Relaxed crystal structures

Zr3AuO (Cmcm), relaxed in r2SCAN:
{"group": "Cmcm", "cell": {"a": 3.422, "b": 11.326, "c": 9.028}, "sites": [["Zr", "4c", 0, 0.049, 0.25], ["Zr", "8f", 0, 0.3729, 0.0469], ["Au", "4c", 0, 0.754, 0.25], ["O", "4a", 0, 0, 0]]}

Zr4AuN2 (I4/mmm), relaxed in r2SCAN:
{"group": "I4/mmm", "cell": {"a": 3.249, "c": 21.202}, "sites": [["Au", "2a", 0, 0, 0], ["Zr", "4e", 0, 0, 0.4105], ["Zr", "4e", 0, 0, 0.199], ["N", "4e", 0, 0, 0.3053]]}

AuZr6N4 (I4/mmm), relaxed in r2SCAN:
{"group": "I4/mmm", "cell": {"a": 3.247, "c": 30.323}, "sites": [["Au", "2a", 0, 0, 0], ["Zr", "4e", 0, 0, 0.4372], ["Zr", "4e", 0, 0, 0.1365], ["Zr", "4e", 0, 0, 0.2897], ["N", "4e", 0, 0, 0.2127], ["N", "4e", 0, 0, 0.3627]]}

AuZr3N2 (P4/nmm), relaxed in r2SCAN:
{"group": "P4/nmm", "origin": 2, "cell": {"a": 3.288, "c": 16.265}, "sites": [["Au", "2c", 0.25, 0.25, 0.0524], ["Zr", "2c", 0.25, 0.25, 0.8452], ["Zr", "2c", 0.25, 0.25, 0.2889], ["Zr", "2c", 0.25, 0.25, 0.5737], ["N", "2c", 0.25, 0.25, 0.7077], ["N", "2c", 0.25, 0.25, 0.4304]]}

AuZr5N3 (P4/mmm), relaxed in r2SCAN:
{"group": "P4/mmm", "cell": {"a": 3.236, "c": 12.955}, "sites": [["Au", "1a", 0, 0, 0], ["Zr", "2h", 0.5, 0.5, 0.1481], ["Zr", "2g", 0, 0, 0.3174], ["N", "2h", 0.5, 0.5, 0.3283], ["Zr", "1d", 0.5, 0.5, 0.5], ["N", "1b", 0, 0, 0.5]]}

AuZr5N3 (P4/mmm), relaxed in PBE:
{"group": "P4/mmm", "cell": {"a": 3.24, "c": 13.006}, "sites": [["Au", "1a", 0, 0, 0], ["Zr", "2h", 0.5, 0.5, 0.149], ["Zr", "2g", 0, 0, 0.3206], ["N", "2h", 0.5, 0.5, 0.3269], ["Zr", "1d", 0.5, 0.5, 0.5], ["N", "1b", 0, 0, 0.5]]}

Zr5Au2O (I4/mmm), relaxed in r2SCAN:
{"group": "I4/mmm", "cell": {"a": 3.217, "c": 28.951}, "sites": [["O", "2a", 0, 0, 0], ["Zr", "2b", 0, 0, 0.5], ["Zr", "4e", 0, 0, 0.0787], ["Zr", "4e", 0, 0, 0.2127], ["Au", "4e", 0, 0, 0.3525]]}

Zr3AuO (P4/mmm), relaxed in r2SCAN:
{"group": "P4/mmm", "cell": {"a": 3.195, "c": 8.482}, "sites": [["Au", "1a", 0, 0, 0], ["Zr", "2h", 0.5, 0.5, 0.231], ["Zr", "1b", 0, 0, 0.5], ["O", "1d", 0.5, 0.5, 0.5]]}

AuZr3N2 (Cmcm), relaxed in r2SCAN:
{"group": "Cmcm", "cell": {"a": 3.252, "b": 23.827, "c": 4.557}, "sites": [["Au", "4c", 0, 0.0329, 0.25], ["Zr", "4c", 0, 0.4218, 0.25], ["Zr", "4c", 0, 0.1512, 0.25], ["Zr", "4c", 0, 0.2874, 0.25], ["N", "4c", 0, 0.854, 0.25], ["N", "4c", 0, 0.7178, 0.25]]}

Zr6Au2O (I4/mmm), relaxed in r2SCAN:
{"group": "I4/mmm", "cell": {"a": 4.541, "c": 16.851}, "sites": [["O", "2a", 0, 0, 0], ["Zr", "4c", 0, 0.5, 0], ["Zr", "4e", 0, 0, 0.1319], ["Zr", "4e", 0, 0, 0.3613], ["Au", "4d", 0, 0.5, 0.25]]}

Zr6Au2O (I4/mmm), relaxed in PBE:
{"group": "I4/mmm", "cell": {"a": 4.554, "c": 16.873}, "sites": [["O", "2a", 0, 0, 0], ["Zr", "4c", 0, 0.5, 0], ["Zr", "4e", 0, 0, 0.132], ["Zr", "4e", 0, 0, 0.3627], ["Au", "4d", 0, 0.5, 0.25]]}

Zr6Au2O (P21/c), relaxed in r2SCAN:
{"group": "P2_1/c", "cell": {"a": 5.839, "b": 9.319, "c": 6.737, "beta": 106.62}, "sites": [["O", "2a", 0, 0, 0], ["Zr", "4e", 0.1157, 0.2389, 0.0293], ["Zr", "4e", 0.7372, 0.0416, 0.19], ["Zr", "4e", 0.7377, 0.0418, 0.681], ["Au", "4e", 0.5319, 0.2522, 0.3837]]}

Zr6Au2O (Fm-3m), relaxed in r2SCAN:
{"group": "Fm-3m", "cell": {"a": 8.83}, "sites": [["O", "4a", 0, 0, 0], ["Zr", "24e", 0.2542, 0, 0], ["Au", "8c", 0.25, 0.25, 0.25]]}
